Relaxed structures from a DFT study of a vacancy of O in Al2O3 (C2/m)

They can include metastable forms and reference structures, such as a clean host or a free molecule. Learned potentials proposed many of the starting structures, and made any amorphous part.

A periodic cell (Al76O113, charge +2), relaxed in HSE06:
189
Lattice="1.3653 11.6324 -5.4461 -10.4372 5.8162 -5.4461 3.1706 7.2702 10.8922" pbc="T T T"
Al -8.852 17.443 -10.397
Al -8.389 14.599 -9.25
O -8.015 11.606 -7.578
O -8.03 14.546 -7.527
Al -5.22 13.088 -7.064
Al -5.191 15.984 -7.074
O -4.283 11.635 -6.774
O -4.263 14.53 -6.774
Al -8.336 10.152 -6.436
Al -8.325 13.019 -6.442
Al -2.415 14.545 -6.442
Al -8.389 15.798 -6.241
O -6.552 16.029 -5.883
O -6.554 18.853 -5.88
O -6.506 10.157 -5.813
O -6.507 13.085 -5.809
O -0.48 11.634 -5.741
O -8.492 8.682 -5.089
O -2.581 10.197 -5.072
O -8.486 11.609 -5.081
O -2.584 13.064 -5.081
O -2.576 15.983 -5.083
O -8.493 14.484 -5.005
Al -6.659 8.707 -4.453
Al -6.623 17.451 -4.488
Al -6.669 5.811 -4.45
Al -0.794 10.149 -4.383
Al -6.659 11.604 -4.447
Al -0.795 13.112 -4.395
Al -6.636 14.495 -4.415
Al -6.636 20.413 -4.384
O -4.82 8.711 -4.12
O 1.063 10.207 -4.082
O -4.821 11.62 -4.133
O 1.062 13.05 -4.086
O -4.812 14.543 -4.142
O -4.806 17.449 -4.15
Al -3.875 7.262 -3.829
Al -3.892 10.168 -3.828
Al -3.891 13.076 -3.838
Al -3.866 15.995 -3.841
O -6.968 16.001 -3.358
O -7.003 4.369 -3.322
O -7.003 7.249 -3.318
O -1.08 8.712 -3.285
O -6.98 10.155 -3.313
O -1.11 11.632 -3.295
O -6.952 13.06 -3.313
O -1.085 14.546 -3.294
O -6.965 18.905 -3.346
O -6.927 21.871 -3.274
O -3.467 4.355 -2.131
O -3.476 7.262 -2.122
O -3.481 10.169 -2.128
O -3.485 13.087 -2.139
O -3.478 16.001 -2.135
O -3.483 18.914 -2.133
Al -0.657 2.882 -1.581
Al -0.663 5.801 -1.6
Al -6.56 7.262 -1.624
Al -0.655 8.712 -1.593
Al -6.562 10.169 -1.61
Al -0.648 11.631 -1.612
Al -6.548 13.079 -1.614
Al -0.657 14.545 -1.601
Al -6.568 16.003 -1.637
Al -0.668 17.452 -1.602
Al -6.571 18.912 -1.62
Al -6.553 21.846 -1.557
O 0.267 4.339 -1.304
O -5.632 5.807 -1.322
O 0.278 7.258 -1.303
O -5.636 8.712 -1.314
O 0.324 10.185 -1.347
O -5.626 11.62 -1.316
O 0.325 13.076 -1.345
O -5.633 14.548 -1.341
O 0.274 15.996 -1.303
O -5.635 17.456 -1.346
O -5.641 20.374 -1.323
Al -3.783 5.809 -0.993
Al -3.784 8.717 -0.994
Al -3.778 11.629 -1.004
Al -3.785 14.545 -1.007
Al -3.793 17.455 -1.001
Al -3.8 20.359 -0.989
Al 2.05 13.28 -0.785
O -1.953 5.804 -0.355
O -1.946 8.731 -0.36
O -7.864 10.173 -0.355
O -1.936 11.633 -0.373
O -7.858 13.088 -0.401
O -1.945 14.536 -0.366
O -1.963 17.456 -0.362
O -1.958 2.892 -0.347
O 1.928 11.631 0.25
O -3.933 13.087 0.347
O -3.939 7.272 0.37
O -3.939 10.182 0.366
O -3.946 15.99 0.358
O -3.953 18.913 0.356
O -3.959 21.846 0.351
O 1.954 14.599 0.455
Al -8.008 11.637 0.936
Al -2.105 4.36 1.004
Al -2.12 7.262 1.006
Al -2.112 10.178 0.993
Al -2.11 13.093 0.989
Al -2.121 16.009 0.996
Al -2.124 18.908 0.995
O -0.261 4.308 1.349
O -0.285 7.24 1.33
O -6.18 8.724 1.311
O -0.251 10.172 1.298
O -6.185 11.643 1.317
O -0.247 13.099 1.3
O -6.184 14.538 1.31
O -0.28 16.028 1.347
O -6.172 17.462 1.31
O -0.277 18.917 1.339
O -6.156 20.399 1.346
Al 0.68 2.839 1.643
Al 0.652 5.781 1.607
Al -5.235 7.271 1.608
Al -5.245 10.185 1.589
Al 0.66 11.634 1.607
Al -5.233 13.092 1.567
Al -5.251 16.001 1.585
Al 0.671 17.473 1.624
Al -5.242 18.922 1.605
Al 0.616 8.694 1.657
Al 0.621 14.573 1.67
O -2.428 5.806 2.137
O -2.413 8.73 2.133
O -2.398 11.638 2.123
O -2.4 14.546 2.131
O -2.45 17.455 2.13
O -2.457 20.366 2.125
O 1.062 5.827 3.31
O 1.061 8.733 3.331
O -4.882 10.19 3.304
O 1.077 11.642 3.307
O -4.805 13.084 3.259
O 1.079 14.56 3.345
O -4.88 15.975 3.302
O 1.114 17.485 3.338
O 1.105 20.333 3.333
O 1.042 2.896 3.369
Al -2.03 8.732 3.845
Al -1.999 11.644 3.83
Al -1.994 14.549 3.838
Al -2.045 17.446 3.832
O -1.097 7.275 4.132
O -1.084 10.184 4.123
O -1.064 13.095 4.124
O -1.073 16.015 4.125
O -7.046 11.763 4.219
O -7.047 14.421 4.208
Al 0.74 4.42 4.446
Al 0.74 7.285 4.449
Al -5.076 11.64 4.401
Al -5.079 14.526 4.399
Al 0.745 10.191 4.455
Al 0.767 13.094 4.471
Al 0.76 16.005 4.475
Al 0.693 18.908 4.474
O -3.333 8.741 5.079
O 2.584 10.187 5.071
O -3.301 11.634 5.068
O 2.588 13.097 5.086
O -3.302 14.539 5.068
O 2.581 16.014 5.114
O -5.303 13.085 5.696
O 0.585 5.818 5.801
O 0.586 8.746 5.804
O 0.601 11.634 5.82
O 0.599 14.548 5.829
Al 2.427 8.753 6.376
Al -3.486 10.179 6.435
Al 2.431 11.635 6.455
Al 2.436 14.538 6.459
O -1.646 10.179 6.785
O -1.652 13.083 6.772
Al -0.695 8.733 7.064
Al -0.706 11.635 7.056
O 2.05 7.282 7.452
O 2.144 10.153 7.594
O 2.125 13.084 7.585
Al 2.332 7.275 9.106

A periodic cell (Al76O113), relaxed in HSE06:
189
Lattice="1.3653 11.6324 -5.4461 -10.4372 5.8162 -5.4461 3.1706 7.2702 10.8922" pbc="T T T"
Al -8.414 17.396 -9.283
O -8.027 11.635 -7.576
O -8.027 14.537 -7.576
O -8.016 17.44 -7.576
Al -5.194 13.086 -7.055
Al -5.196 15.993 -7.057
O -4.26 11.63 -6.764
O -4.258 14.54 -6.766
Al -8.326 10.185 -6.449
Al -8.316 13.086 -6.443
Al -2.419 14.54 -6.44
Al -8.323 15.986 -6.449
O -6.496 10.181 -5.812
O -0.589 11.622 -5.812
O -6.488 13.086 -5.812
O -6.491 15.992 -5.814
O -6.493 18.901 -5.813
O -8.485 8.72 -5.08
O -2.573 10.164 -5.074
O -8.481 11.632 -5.076
O -2.576 13.08 -5.077
O -8.479 14.54 -5.076
O -2.577 15.993 -5.078
Al -6.659 5.813 -4.452
Al -6.66 8.726 -4.453
Al -0.733 10.17 -4.453
Al -6.652 11.632 -4.452
Al -6.649 14.541 -4.453
Al -6.65 17.449 -4.453
Al -6.65 20.359 -4.454
Al -0.743 13.077 -4.449
O -4.818 8.73 -4.125
O 1.096 10.117 -4.13
O -4.808 11.633 -4.124
O 1.096 13.055 -4.123
O -4.807 14.542 -4.125
O -4.808 17.452 -4.127
Al -3.902 7.271 -3.831
Al -3.876 10.179 -3.836
Al -3.873 13.088 -3.834
Al -3.873 15.998 -3.834
O -6.958 4.363 -3.315
O -6.961 7.27 -3.317
O -1.024 8.696 -3.321
O -6.965 10.179 -3.316
O -1.054 11.617 -3.317
O -6.96 13.087 -3.317
O -1.056 14.533 -3.316
O -6.961 15.995 -3.319
O -6.958 18.908 -3.314
O -6.957 21.811 -3.314
O -3.468 4.365 -2.131
O -3.475 7.27 -2.132
O -3.469 10.175 -2.131
O -3.473 13.087 -2.128
O -3.476 15.999 -2.127
O -3.483 18.909 -2.13
Al -0.663 2.911 -1.61
Al -0.655 5.82 -1.603
Al -6.564 7.268 -1.61
Al -0.655 8.723 -1.603
Al -6.564 10.177 -1.611
Al -0.663 11.632 -1.608
Al -6.561 13.085 -1.611
Al -0.662 14.541 -1.608
Al -6.561 15.993 -1.614
Al -0.661 17.45 -1.608
Al -6.56 18.903 -1.609
Al -6.561 21.812 -1.608
O 0.268 4.363 -1.318
O -5.625 5.816 -1.321
O 0.277 7.271 -1.318
O -5.628 8.723 -1.321
O 0.269 10.179 -1.316
O -5.627 11.63 -1.323
O 0.271 13.086 -1.318
O -5.628 14.54 -1.322
O 0.274 15.994 -1.32
O -5.632 17.448 -1.324
O -5.639 20.358 -1.274
Al -3.786 5.816 -0.992
Al -3.787 8.725 -0.992
Al -3.787 11.634 -0.993
Al 2.113 13.079 -0.998
Al -3.788 14.545 -0.992
Al -3.791 17.457 -0.986
Al -3.782 20.359 -0.982
O -1.956 2.903 -0.365
O -1.955 5.817 -0.367
O -1.956 8.723 -0.367
O -7.857 10.178 -0.366
O -1.958 11.633 -0.365
O -7.855 13.091 -0.367
O -1.957 14.542 -0.366
O -1.954 17.45 -0.367
O -3.944 7.271 0.367
O -3.945 10.178 0.366
O 1.958 11.633 0.368
O -3.947 13.091 0.366
O 1.957 14.541 0.369
O -3.945 16.002 0.365
O -3.946 18.903 0.36
O -3.948 21.811 0.361
Al -2.111 4.357 0.997
Al -2.112 7.268 0.998
Al -2.114 10.178 0.996
Al -8.013 11.638 0.995
Al -2.116 13.087 0.995
Al -2.115 15.998 0.994
Al -2.123 18.903 0.997
O -0.272 4.349 1.324
O -0.271 7.265 1.323
O -6.176 8.731 1.323
O -0.272 10.175 1.324
O -6.173 11.646 1.319
O -0.274 13.084 1.323
O -6.169 14.573 1.321
O -0.272 15.994 1.322
O -6.169 17.51 1.316
O -0.273 18.903 1.322
Al 0.658 2.886 1.61
Al 0.663 5.807 1.612
Al -5.241 7.275 1.611
Al 0.664 8.72 1.612
Al -5.242 10.188 1.61
Al 0.663 11.63 1.609
Al -5.243 13.109 1.611
Al 0.66 14.539 1.61
Al -5.241 16.047 1.609
Al 0.66 17.449 1.61
Al -5.293 19.046 1.597
Al -5.294 21.667 1.597
O -2.423 5.813 2.13
O -2.423 8.723 2.131
O -2.428 11.631 2.129
O -2.427 14.541 2.127
O -2.42 17.447 2.129
O -2.419 20.356 2.132
O 1.058 2.902 3.318
O 1.062 5.814 3.319
O 1.063 8.726 3.319
O -4.85 10.178 3.316
O 1.064 11.636 3.318
O -4.847 13.089 3.318
O 1.052 14.54 3.32
O -4.846 16.002 3.317
O 1.063 17.446 3.319
O 1.065 20.356 3.318
Al -2.024 8.725 3.838
Al -2.034 11.63 3.836
Al -2.036 14.541 3.834
Al -2.033 17.451 3.835
O -1.088 7.271 4.125
O -1.089 10.182 4.125
O -7 11.635 4.122
O -1.1 13.086 4.123
O -6.997 14.544 4.125
O -1.1 15.995 4.126
Al 0.733 13.082 4.445
Al -5.157 14.544 4.45
Al 0.733 15.998 4.445
Al 0.749 4.359 4.451
Al 0.751 7.27 4.453
Al 0.75 10.179 4.453
Al -5.159 11.629 4.459
Al 0.75 18.902 4.454
O -3.317 8.726 5.08
O 2.582 10.189 5.079
O -3.325 11.633 5.079
O 2.581 13.111 5.086
O -3.327 14.541 5.079
O 2.58 15.971 5.087
O 0.594 5.818 5.816
O 0.594 8.732 5.815
O 0.597 11.647 5.817
O -5.314 13.08 5.812
O 0.566 14.541 5.815
Al 2.428 8.735 6.441
Al -3.491 10.179 6.444
Al 2.438 11.641 6.439
Al 2.352 14.541 6.417
O -1.639 10.179 6.767
O -1.646 13.082 6.766
Al -0.706 8.725 7.056
Al -0.707 11.632 7.056
O 2.114 7.279 7.573
O 2.117 10.194 7.573
O 2.147 13.115 7.57
Al 2.509 7.274 9.279

A periodic cell (Al76O113, charge -1, net moment 1 μB), relaxed in HSE06:
189
Lattice="1.3653 11.6324 -5.4461 -10.4372 5.8162 -5.4461 3.1706 7.2702 10.8922" pbc="T T T"
Al -8.41 14.54 -9.28
Al -8.416 17.448 -9.28
O -8.025 11.636 -7.574
O -8.018 14.541 -7.573
O -8.017 17.45 -7.573
Al -5.191 13.003 -7.058
Al -5.193 15.959 -7.06
O -4.28 11.529 -6.774
O -4.272 14.493 -6.768
Al -8.314 10.179 -6.433
Al -8.323 13.083 -6.437
Al -2.43 14.521 -6.44
Al -8.322 15.994 -6.439
O -6.522 10.22 -5.767
O -0.589 11.639 -5.806
O -6.494 13.084 -5.814
O -6.49 15.989 -5.815
O -6.491 18.899 -5.815
O -8.492 8.722 -5.072
O -2.559 10.212 -5.051
O -8.5 11.65 -5.072
O -2.585 13.086 -5.079
O -8.481 14.543 -5.077
O -2.582 15.99 -5.081
Al -6.649 5.822 -4.46
Al -6.658 8.719 -4.468
Al -6.654 11.619 -4.457
Al -0.749 13.082 -4.457
Al -6.648 14.531 -4.458
Al -6.646 17.443 -4.456
Al -6.65 20.356 -4.452
Al -0.751 10.179 -4.447
O -4.801 8.721 -4.165
O 1.089 10.176 -4.119
O -4.814 11.638 -4.114
O 1.09 13.089 -4.118
O -4.81 14.541 -4.125
O -4.807 17.447 -4.131
Al -3.874 7.261 -3.852
Al -3.878 10.181 -3.849
Al -3.876 13.085 -3.835
Al -3.875 15.993 -3.837
O -6.961 4.356 -3.318
O -6.965 7.269 -3.305
O -1.056 8.723 -3.308
O -6.967 10.169 -3.304
O -1.05 11.639 -3.308
O -6.964 13.084 -3.318
O -1.061 14.542 -3.321
O -6.96 15.99 -3.319
O -6.95 18.895 -3.324
O -6.954 21.812 -3.324
O -3.483 4.347 -2.126
O -3.489 7.266 -2.135
O -3.487 10.173 -2.135
O -3.476 13.085 -2.131
O -3.479 15.994 -2.134
O -3.48 18.906 -2.136
Al -0.653 5.815 -1.601
Al -6.558 7.255 -1.609
Al -0.66 8.728 -1.606
Al -6.56 10.17 -1.608
Al -0.656 11.639 -1.605
Al -6.561 13.082 -1.614
Al -0.66 14.549 -1.615
Al -6.56 15.992 -1.612
Al -0.66 17.464 -1.615
Al -6.57 18.9 -1.612
Al -6.581 21.808 -1.61
O 0.273 4.362 -1.303
O -5.632 5.793 -1.317
O 0.271 7.275 -1.312
O -5.627 8.714 -1.317
O 0.274 10.182 -1.314
O -5.629 11.628 -1.319
O 0.277 13.095 -1.321
O -5.626 14.537 -1.326
O 0.273 16.006 -1.322
O -5.626 17.447 -1.329
O -5.637 20.356 -1.326
Al -3.791 5.808 -1.001
Al -3.788 8.721 -1
Al -3.788 11.632 -0.996
Al 2.115 13.09 -0.994
Al -3.781 14.54 -0.993
Al -3.783 17.45 -0.997
Al -3.794 20.356 -0.995
O -1.957 2.905 -0.371
O -1.961 5.816 -0.37
O -1.961 8.724 -0.368
O -7.858 10.179 -0.368
O -1.956 11.628 -0.369
O -7.858 13.089 -0.372
O -1.956 14.541 -0.385
O -1.958 17.454 -0.39
O -3.947 7.269 0.365
O -3.946 10.179 0.367
O 1.961 11.629 0.368
O -3.945 13.082 0.359
O 1.959 14.541 0.365
O -3.947 15.993 0.361
O -3.95 18.912 0.352
O -3.948 21.808 0.366
Al -2.117 4.361 0.99
Al -2.119 7.276 0.995
Al -2.115 10.188 1
Al -8.013 11.635 0.993
Al -2.105 13.092 0.999
Al -2.12 15.996 1.016
Al -2.106 18.907 0.987
O -0.28 4.365 1.328
O -0.281 7.277 1.325
O -6.174 8.726 1.315
O -0.272 10.18 1.32
O -6.173 11.634 1.316
O -0.259 13.08 1.306
O -6.168 14.539 1.312
O -0.264 15.992 1.331
O -6.166 17.447 1.316
O -0.26 18.905 1.303
O -6.17 20.355 1.323
Al 0.659 2.91 1.613
Al 0.652 5.821 1.613
Al -5.243 7.271 1.607
Al 0.661 8.726 1.612
Al -5.242 10.18 1.611
Al 0.667 11.631 1.615
Al -5.233 13.086 1.61
Al 0.667 14.534 1.617
Al -5.235 15.993 1.613
Al 0.664 17.451 1.615
Al -5.232 18.9 1.609
O -2.427 5.819 2.124
O -2.428 8.733 2.129
O -2.42 11.639 2.129
O -2.398 14.518 2.101
O -2.414 17.483 2.085
O -2.42 20.354 2.125
O 1.056 2.913 3.32
O 1.053 5.824 3.318
O 1.052 8.735 3.319
O -4.849 10.177 3.317
O 1.055 11.639 3.323
O -4.853 13.078 3.317
O 1.145 14.513 3.301
O -4.885 15.993 3.324
O 1.117 17.457 3.305
O 1.047 20.339 3.322
Al -2.025 8.761 3.836
Al -2.02 11.719 3.84
Al -1.981 14.779 3.846
Al -2.031 17.235 3.83
O -1.095 7.294 4.116
O -1.101 10.226 4.123
O -7.004 11.625 4.125
O -1.096 13.184 4.122
O -6.994 14.53 4.132
Al 0.736 15.98 4.428
Al 0.748 4.367 4.453
Al 0.744 7.279 4.453
Al 0.74 10.192 4.456
Al -5.157 11.632 4.455
Al 0.734 13.105 4.456
Al -5.137 14.534 4.455
Al 0.725 18.873 4.454
O -3.322 8.732 5.075
O 2.582 10.176 5.077
O -3.323 11.634 5.079
O 2.589 13.069 5.089
O -3.337 14.505 5.121
O 2.574 15.991 5.09
O 0.592 5.82 5.81
O 0.593 8.729 5.813
O 0.591 11.625 5.817
O -5.325 13.07 5.817
O 0.625 14.491 5.849
Al 2.429 8.727 6.437
Al -3.477 10.179 6.439
Al 2.429 11.634 6.439
Al 2.427 14.534 6.45
O -1.635 10.172 6.767
O -1.64 13.075 6.779
Al -0.7 8.721 7.06
Al -0.703 11.626 7.057
O 2.119 7.275 7.57
O 2.12 10.177 7.577
O 2.129 13.075 7.588
Al 2.503 7.267 9.283
Al 2.522 10.174 9.285

A periodic cell (Al76O113, charge +2), relaxed in DD-r2SCAN (33.2% exact exchange):
189
Lattice="1.3586 11.5454 -5.41 -10.3475 5.7727 -5.41 3.1359 7.2159 10.82" pbc="T T T"
Al -8.778 17.311 -10.332
Al -8.311 14.49 -9.186
O -7.94 11.517 -7.525
O -7.955 14.435 -7.475
Al -5.175 12.987 -7.015
Al -5.145 15.862 -7.024
O -4.241 11.546 -6.728
O -4.222 14.418 -6.728
Al -8.263 10.075 -6.391
Al -8.253 12.92 -6.395
Al -2.389 14.434 -6.396
Al -8.316 15.68 -6.201
O -6.449 10.079 -5.771
O -6.448 12.985 -5.766
O -6.493 15.907 -5.839
O -6.495 18.712 -5.835
O -0.472 11.545 -5.698
O -8.422 8.616 -5.055
O -2.558 10.119 -5.038
O -8.415 11.52 -5.047
O -2.56 12.965 -5.047
O -8.422 14.374 -4.974
O -2.553 15.862 -5.049
Al -6.569 17.319 -4.455
Al -6.617 5.766 -4.417
Al -6.603 8.64 -4.422
Al -0.788 10.071 -4.35
Al -6.604 11.515 -4.416
Al -0.788 13.014 -4.362
Al -6.582 14.385 -4.385
Al -6.581 20.257 -4.355
O -4.78 8.644 -4.088
O 1.055 10.129 -4.052
O -4.78 11.532 -4.101
O 1.054 12.951 -4.056
O -4.771 14.433 -4.111
O -4.766 17.317 -4.118
Al -3.839 7.205 -3.801
Al -3.856 10.09 -3.8
Al -3.855 12.977 -3.81
Al -3.829 15.874 -3.812
O -6.948 4.334 -3.295
O -6.949 7.193 -3.292
O -1.075 8.645 -3.26
O -6.926 10.078 -3.288
O -1.105 11.544 -3.27
O -6.898 12.961 -3.289
O -1.08 14.437 -3.269
O -6.915 15.88 -3.333
O -6.912 18.761 -3.321
O -6.873 21.705 -3.251
O -3.434 4.32 -2.115
O -3.442 7.206 -2.106
O -3.447 10.092 -2.112
O -3.451 12.988 -2.122
O -3.444 15.879 -2.118
O -3.45 18.77 -2.117
Al -0.654 2.859 -1.568
Al -0.66 5.756 -1.587
Al -6.507 7.207 -1.609
Al -0.653 8.644 -1.58
Al -6.511 10.091 -1.598
Al -0.646 11.542 -1.599
Al -6.497 12.98 -1.602
Al -0.656 14.435 -1.588
Al -6.517 15.882 -1.624
Al -0.666 17.32 -1.589
Al -6.521 18.768 -1.607
Al -6.502 21.68 -1.545
O 0.266 4.305 -1.295
O -5.584 5.762 -1.312
O 0.276 7.202 -1.294
O -5.588 8.646 -1.305
O 0.32 10.106 -1.337
O -5.579 11.532 -1.307
O 0.321 12.978 -1.335
O -5.586 14.438 -1.332
O 0.272 15.875 -1.294
O -5.589 17.324 -1.337
O -5.595 20.22 -1.314
Al -3.751 5.764 -0.983
Al -3.752 8.651 -0.985
Al -3.747 11.541 -0.995
Al -3.754 14.435 -0.997
Al -3.762 17.323 -0.991
Al -3.768 20.205 -0.98
Al 2.034 13.177 -0.782
O -1.93 8.663 -0.353
O -1.92 11.544 -0.365
O -7.794 12.988 -0.395
O -1.929 14.426 -0.358
O -1.947 17.323 -0.354
O -1.942 2.868 -0.339
O -1.937 5.759 -0.348
O -7.799 10.095 -0.349
O 1.91 11.543 0.248
O -3.904 12.987 0.346
O -3.93 21.681 0.349
O -3.91 7.215 0.368
O -3.909 10.104 0.364
O 1.935 14.488 0.45
O -3.917 15.869 0.356
O -3.924 18.77 0.354
Al -7.945 11.548 0.931
Al -2.09 4.326 0.999
Al -2.106 7.206 1.001
Al -2.098 10.1 0.989
Al -2.096 12.994 0.985
Al -2.107 15.887 0.992
Al -2.11 18.764 0.991
O -0.262 4.273 1.344
O -0.286 7.184 1.325
O -6.133 8.656 1.305
O -0.252 10.095 1.294
O -6.137 11.554 1.312
O -0.248 12.999 1.296
O -6.137 14.427 1.305
O -0.28 15.907 1.343
O -6.125 17.33 1.306
O -0.278 18.774 1.335
O -6.109 20.245 1.341
Al 0.676 2.815 1.635
Al 0.647 5.736 1.599
Al -5.192 7.214 1.599
Al 0.613 8.626 1.647
Al -5.202 10.107 1.581
Al 0.656 11.545 1.599
Al -5.19 12.992 1.56
Al -5.208 15.88 1.577
Al 0.667 17.34 1.616
Al -5.199 18.779 1.597
Al 0.617 14.462 1.66
O -2.415 5.761 2.126
O -2.401 8.663 2.122
O -2.386 11.549 2.113
O -2.389 14.436 2.121
O -2.437 17.322 2.119
O -2.445 20.212 2.114
O -4.769 12.984 3.242
O 1.034 2.873 3.348
O 1.053 5.781 3.29
O 1.053 8.666 3.31
O -4.843 10.112 3.284
O 1.069 11.554 3.287
O 1.072 14.449 3.324
O -4.842 15.853 3.282
O 1.108 17.353 3.318
O 1.1 20.178 3.313
Al -2.02 8.665 3.822
Al -1.99 11.555 3.808
Al -1.985 14.438 3.816
Al -2.035 17.314 3.809
O -1.092 7.219 4.105
O -1.079 10.106 4.097
O -1.059 12.995 4.098
O -1.068 15.893 4.099
O -6.996 11.674 4.193
O -6.996 14.309 4.184
Al 0.73 4.385 4.42
Al 0.731 7.228 4.421
Al 0.736 10.114 4.428
Al -5.042 11.55 4.376
Al 0.756 12.994 4.444
Al -5.044 14.416 4.374
Al 0.75 15.883 4.448
Al 0.686 18.764 4.45
O -3.31 8.674 5.05
O 2.559 10.109 5.041
O -3.28 11.545 5.039
O -3.28 14.429 5.04
O 2.563 12.997 5.057
O 2.556 15.893 5.085
O -5.268 12.985 5.662
O 0.574 5.772 5.763
O 0.574 8.679 5.765
O 0.588 11.545 5.782
O 0.586 14.437 5.79
Al 2.4 8.686 6.335
Al -3.465 10.101 6.394
Al 2.403 11.546 6.414
Al 2.409 14.427 6.418
O -1.64 10.101 6.745
O -1.648 12.984 6.731
Al -0.693 8.666 7.02
Al -0.705 11.547 7.011
O 2.024 7.226 7.403
O 2.115 10.074 7.546
O 2.096 12.984 7.537
Al 2.295 7.219 9.046

A periodic cell (Al76O113), relaxed in DD-r2SCAN (33.2% exact exchange):
189
Lattice="1.3586 11.5454 -5.41 -10.3475 5.7727 -5.41 3.1359 7.2159 10.82" pbc="T T T"
Al -8.334 17.267 -9.222
O -7.951 11.548 -7.527
O -7.951 14.428 -7.527
O -7.94 17.31 -7.526
Al -5.149 12.988 -7.009
Al -5.152 15.873 -7.01
O -4.219 11.542 -6.721
O -4.217 14.431 -6.723
Al -8.252 10.109 -6.406
Al -8.243 12.988 -6.4
Al -2.393 14.431 -6.397
Al -8.249 15.867 -6.406
O -6.437 10.104 -5.772
O -0.579 11.535 -5.771
O -6.43 12.988 -5.771
O -6.433 15.873 -5.773
O -6.434 18.76 -5.772
O -8.413 8.655 -5.049
O -2.549 10.088 -5.043
O -8.409 11.545 -5.045
O -2.552 12.982 -5.046
O -8.407 14.43 -5.045
O -2.553 15.873 -5.047
Al -6.602 5.769 -4.423
Al -6.603 8.66 -4.424
Al -0.726 10.095 -4.423
Al -6.595 11.545 -4.423
Al -0.735 12.979 -4.42
Al -6.593 14.432 -4.424
Al -6.594 17.318 -4.424
Al -6.594 20.206 -4.425
O -4.777 8.665 -4.096
O 1.089 10.043 -4.1
O -4.767 11.546 -4.095
O 1.089 12.957 -4.094
O -4.766 14.433 -4.096
O -4.767 17.321 -4.098
Al -3.863 7.216 -3.806
Al -3.839 10.103 -3.81
Al -3.836 12.99 -3.809
Al -3.836 15.878 -3.808
O -6.904 4.331 -3.293
O -6.906 7.215 -3.295
O -1.018 8.632 -3.298
O -6.91 10.103 -3.294
O -1.048 11.531 -3.294
O -6.905 12.989 -3.295
O -1.05 14.424 -3.294
O -6.907 15.876 -3.296
O -6.905 18.766 -3.293
O -6.904 21.648 -3.293
O -3.434 4.332 -2.117
O -3.44 7.216 -2.118
O -3.435 10.099 -2.117
O -3.439 12.989 -2.115
O -3.442 15.879 -2.114
O -3.448 18.766 -2.116
Al -0.66 2.888 -1.599
Al -0.653 5.776 -1.593
Al -6.513 7.214 -1.6
Al -0.652 8.657 -1.592
Al -6.512 10.101 -1.601
Al -0.66 11.545 -1.597
Al -6.51 12.987 -1.601
Al -0.659 14.432 -1.598
Al -6.51 15.873 -1.603
Al -0.658 17.319 -1.598
Al -6.51 18.761 -1.6
Al -6.51 21.648 -1.599
O 0.267 4.33 -1.311
O -5.578 5.772 -1.315
O 0.275 7.216 -1.309
O -5.58 8.657 -1.315
O 0.268 10.103 -1.309
O -5.579 11.543 -1.316
O 0.27 12.988 -1.312
O -5.581 14.431 -1.316
O 0.273 15.875 -1.313
O -5.585 17.318 -1.317
O -5.591 20.205 -1.275
Al -3.754 5.772 -0.985
Al -3.755 8.659 -0.985
Al -3.755 11.546 -0.986
Al 2.097 12.982 -0.991
Al -3.756 14.436 -0.985
Al -3.759 17.326 -0.979
Al -3.75 20.206 -0.977
O -1.939 2.881 -0.36
O -1.938 5.773 -0.362
O -1.939 8.657 -0.362
O -7.792 10.102 -0.362
O -1.941 11.546 -0.361
O -7.79 12.993 -0.362
O -1.94 14.433 -0.361
O -1.938 17.319 -0.362
O -3.914 7.216 0.362
O -3.915 10.102 0.361
O 1.94 11.546 0.363
O -3.916 12.992 0.362
O 1.939 14.432 0.363
O -3.915 15.882 0.36
O -3.917 18.761 0.356
O -3.918 21.648 0.357
Al -2.097 4.324 0.99
Al -2.098 7.214 0.991
Al -2.099 10.102 0.989
Al -7.95 11.55 0.988
Al -2.101 12.989 0.988
Al -2.1 15.878 0.987
Al -2.109 18.761 0.99
O -0.272 4.317 1.317
O -0.272 7.21 1.316
O -6.128 8.665 1.315
O -0.273 10.099 1.317
O -6.125 11.559 1.312
O -0.274 12.986 1.316
O -6.121 14.463 1.314
O -0.272 15.874 1.315
O -6.122 17.377 1.309
O -0.274 18.761 1.315
Al 0.654 2.864 1.599
Al 0.658 5.763 1.601
Al -5.197 7.22 1.6
Al 0.66 8.655 1.601
Al -5.198 10.112 1.599
Al 0.659 11.543 1.599
Al -5.199 13.01 1.6
Al 0.656 14.43 1.599
Al -5.197 15.925 1.598
Al 0.656 17.319 1.599
Al -5.248 18.899 1.586
Al -5.249 21.509 1.587
O -2.41 5.769 2.116
O -2.411 8.658 2.117
O -2.415 11.544 2.115
O -2.414 14.432 2.113
O -2.408 17.316 2.116
O -2.407 20.204 2.118
O 1.051 2.881 3.295
O 1.054 5.771 3.297
O 1.056 8.66 3.297
O -4.808 10.102 3.294
O 1.057 11.548 3.296
O -4.806 12.991 3.296
O 1.045 14.431 3.298
O -4.805 15.882 3.294
O 1.057 17.315 3.296
O 1.057 20.203 3.295
Al -2.014 8.66 3.813
Al -2.024 11.544 3.81
Al -2.026 14.432 3.808
Al -2.023 17.32 3.81
O -1.083 7.217 4.096
O -1.084 10.106 4.096
O -6.946 11.548 4.093
O -1.094 12.988 4.094
O -6.943 14.434 4.095
O -1.093 15.875 4.096
Al 0.739 4.327 4.422
Al 0.742 7.216 4.424
Al 0.741 10.103 4.424
Al -5.12 11.542 4.429
Al 0.725 12.985 4.416
Al -5.118 14.434 4.421
Al 0.725 15.878 4.416
Al 0.741 18.761 4.424
O -3.294 8.66 5.048
O 2.558 10.113 5.048
O -3.301 11.545 5.048
O -3.303 14.432 5.048
O 2.557 13.013 5.055
O 2.557 15.851 5.055
O 0.582 5.775 5.775
O 0.583 8.666 5.774
O 0.586 11.56 5.776
O -5.277 12.982 5.771
O 0.556 14.432 5.774
Al 2.401 8.669 6.398
Al -3.469 10.103 6.401
Al 2.41 11.553 6.396
Al 2.33 14.432 6.375
O -1.633 10.103 6.724
O -1.639 12.985 6.723
Al -0.704 8.659 7.009
Al -0.704 11.544 7.009
O 2.085 7.224 7.523
O 2.088 10.117 7.524
O 2.118 13.016 7.521
Al 2.477 7.219 9.218
